Relaxed structures: R-3m Ge4As2Te7(0001) on P63mc PbI2(0001) [4H polytype]

4 cells of Ge4As2Te7(0001) on 3 of PbI2(0001), with [11-20] along [1-100]; the film is strained by −4.5% and −4.5% in the plane and +5.0% along its normal. The learned potential PET-MAD placed the film on the substrate, for up to three pairs of terminations. DFT then relaxed up to 6 Å on each side of the interface, with the rest of the substrate held and the rest of the film rigid, and the same atoms of each slab alone.

The interface (8 As, 16 Ge, 24 I, 12 Pb and 28 Te atoms), relaxed in r2SCAN+rVV10:
88
Lattice="0 7.915 0 -6.8545 -3.9575 0 0 0 64" pbc="T T F"
I -4.572 2.634 6.908
I -0.002 2.634 6.908
I -2.287 6.591 6.908
Pb -2.286 1.314 8.793
Pb -4.57 5.272 8.793
Pb -0.001 5.272 8.793
I -4.574 -0.005 10.671
I -2.289 3.953 10.671
I -0.004 7.91 10.671
I -4.57 -2.638 13.999
I -2.285 1.319 13.999
I 0 5.277 13.999
Pb -2.285 -1.319 15.881
Pb -4.57 2.638 15.881
Pb 0 2.638 15.881
I -4.57 0 17.762
I 0 0 17.762
I -2.285 3.958 17.762
I -2.285 -1.319 21.06
I -4.57 2.638 21.06
I 0 2.638 21.06
Pb -4.57 -2.638 22.942
Pb -2.285 1.319 22.942
Pb 0 5.277 22.942
I -4.57 0 24.823
I 0 0 24.823
I -2.285 3.958 24.823
I -4.564 -2.597 28.107
I -2.245 1.296 28.106
I -0.046 5.252 28.103
Pb -4.573 2.631 29.929
Pb -6.847 -1.323 30.003
Pb -2.282 -1.317 30.005
I -2.337 3.92 31.838
I -4.565 0.049 31.866
I -6.795 3.933 31.864
Te -4.82 -1.588 35.539
Te -1.419 0.43 35.53
Te -4.796 2.396 35.509
Te -1.356 4.387 35.559
As -6.006 0.319 37.129
As -2.582 2.296 37.122
As -6.001 4.276 37.082
As -2.577 6.255 37.137
Te -3.665 0.413 39.071
Te -0.243 2.389 39.056
Te -3.682 4.371 39.061
Te -0.247 6.343 39.064
Ge -4.833 -1.605 40.777
Ge -1.406 0.374 40.777
Ge -4.833 2.352 40.777
Ge -1.406 4.331 40.777
Te -5.974 0.384 42.707
Te -2.547 2.362 42.707
Te -5.974 4.341 42.707
Te -2.547 6.32 42.707
Ge -3.692 0.372 44.447
Ge -0.265 2.35 44.447
Ge -3.692 4.329 44.447
Ge -0.265 6.308 44.447
Te -4.832 -1.594 46.365
Te -1.404 0.385 46.365
Te -4.832 2.363 46.365
Te -1.404 4.342 46.365
Ge -5.977 0.369 48.13
Ge -2.549 2.348 48.13
Ge -5.977 4.327 48.13
Ge -2.549 6.305 48.13
Te -3.688 0.388 49.993
Te -0.261 2.367 49.993
Te -3.688 4.345 49.993
Te -0.261 6.324 49.993
Ge -4.832 -1.611 51.805
Ge -1.404 0.368 51.805
Ge -4.832 2.346 51.805
Ge -1.404 4.325 51.805
Te -5.969 0.387 53.578
Te -2.542 2.366 53.578
Te -5.969 4.345 53.578
Te -2.542 6.324 53.578
As -3.686 0.368 55.457
As -0.259 2.346 55.457
As -3.686 4.325 55.457
As -0.259 6.304 55.457
Te -4.828 -1.593 57.094
Te -1.401 0.386 57.094
Te -4.828 2.365 57.094
Te -1.401 4.344 57.094

The strained slab of R-3m Ge4As2Te7(0001) alone (8 As, 16 Ge and 28 Te atoms), relaxed in r2SCAN+rVV10:
52
Lattice="0 7.915 0 -6.8545 -3.9575 0 0 0 35.84" pbc="T T F"
Te -1.384 0.417 7.149
Te -4.811 2.396 7.149
Te -4.811 -1.56 7.153
Te -1.383 4.376 7.153
As -6.006 0.319 8.733
As -2.58 2.296 8.731
As -6.007 4.274 8.73
As -2.579 6.255 8.733
Te -3.671 0.413 10.676
Te -0.244 2.391 10.675
Te -3.672 4.369 10.675
Te -0.244 6.349 10.676
Ge -4.834 -1.606 12.393
Ge -1.407 0.373 12.393
Ge -4.834 2.352 12.393
Ge -1.407 4.33 12.393
Te -5.975 0.383 14.322
Te -2.548 2.362 14.322
Te -5.975 4.341 14.322
Te -2.548 6.319 14.322
Ge -3.693 0.371 16.062
Ge -0.265 2.349 16.062
Ge -3.693 4.328 16.062
Ge -0.265 6.307 16.062
Te -4.832 -1.595 17.98
Te -1.405 0.384 17.98
Te -4.832 2.363 17.98
Te -1.405 4.341 17.98
Ge -5.977 0.368 19.745
Ge -2.55 2.347 19.745
Ge -5.977 4.326 19.745
Ge -2.55 6.305 19.745
Te -3.688 0.387 21.608
Te -0.261 2.366 21.608
Te -3.688 4.345 21.608
Te -0.261 6.323 21.608
Ge -4.832 -1.612 23.42
Ge -1.405 0.367 23.42
Ge -4.832 2.346 23.42
Ge -1.405 4.324 23.42
Te -5.97 0.387 25.193
Te -2.543 2.365 25.193
Te -5.97 4.344 25.193
Te -2.543 6.323 25.193
As -3.687 0.367 27.073
As -0.26 2.345 27.073
As -3.687 4.324 27.073
As -0.26 6.303 27.073
Te -4.829 -1.593 28.709
Te -1.401 0.385 28.709
Te -4.829 2.364 28.709
Te -1.401 4.343 28.709
